Relaxed point defects in Pb3Pd5 (C2/c)

Each is one defect in a periodic cell, named by the atoms that it adds and removes. Nearby atoms may have rearranged, and its site needn't be the most stable one. Unless it was free, the lattice is the bulk crystal's, which may come from another functional.

One Pd vacancy (Pb24Pd39), relaxed in r2SCAN:
63
Lattice="4.5453 -7.7459 -5.8202 -4.5453 -7.7459 5.8202 -13.5162 0 0.0765" pbc="T T T"
Pd 1.108 -8.415 -4.382
Pb -5.456 -6.986 -4.352
Pd -7.783 -8.443 -4.33
Pb -1.364 -7.237 -4.252
Pb -10.089 -6.898 -4.285
Pd -5.58 -9.695 -2.876
Pd -1.08 -9.688 -2.88
Pd -7.762 -5.841 -2.875
Pd -3.434 -5.778 -2.878
Pd 1.206 -5.825 -2.91
Pd -10.176 -9.652 -2.832
Pb -0.845 -12.132 -1.479
Pb -7.625 -8.278 -1.458
Pb -0.841 -4.382 -1.508
Pd -7.91 -3.235 -1.458
Pb -5.609 -12.46 -1.419
Pd -7.962 -10.999 -1.379
Pd -3.308 -10.943 -1.425
Pb -12.377 -8.584 -1.374
Pb -3.688 -8.24 -1.407
Pd -1.181 -7.107 -1.396
Pd -10.077 -7.047 -1.396
Pb -5.615 -4.745 -1.409
Pd -3.325 -3.216 -1.428
Pb -10.466 -12.084 -1.306
Pb -10.411 -4.326 -1.341
Pd -3.364 -13.56 0.014
Pd -5.721 -9.718 0.034
Pd -1.016 -9.723 0.03
Pd -7.843 -5.799 0.022
Pd -3.387 -5.826 0.02
Pd -5.69 -1.951 0.034
Pd -1.074 -1.932 -0.015
Pd -12.435 -13.571 0.076
Pd -7.803 -13.547 0.055
Pd -10.167 -9.694 0.073
Pd -12.446 -5.809 0.076
Pd -10.036 -1.838 0.064
Pb -3.066 -11.127 1.415
Pd -3.457 -8.421 1.444
Pb -3.11 -3.384 1.423
Pd -5.567 -12.26 1.471
Pb -12.419 -11.146 1.538
Pb -8.012 -10.923 1.498
Pb -5.949 -7.268 1.517
Pb -9.897 -7.23 1.451
Pd -10.198 -4.497 1.475
Pd -5.6 -4.548 1.485
Pb -7.888 -2.986 1.5
Pd -12.363 -8.412 1.561
Pb -14.655 -6.891 1.553
Pb -12.706 -3.392 1.598
Pd -5.686 -9.695 2.905
Pd -7.977 -5.785 2.928
Pd -3.356 -5.839 2.915
Pd -10.119 -9.724 2.955
Pd -14.697 -9.647 2.983
Pd -12.359 -5.832 2.979
Pb -16.913 -8.617 4.431
Pb -12.171 -8.259 4.41
Pb -8.205 -8.244 4.421
Pd -5.721 -7.102 4.353
Pd -14.623 -7.026 4.449
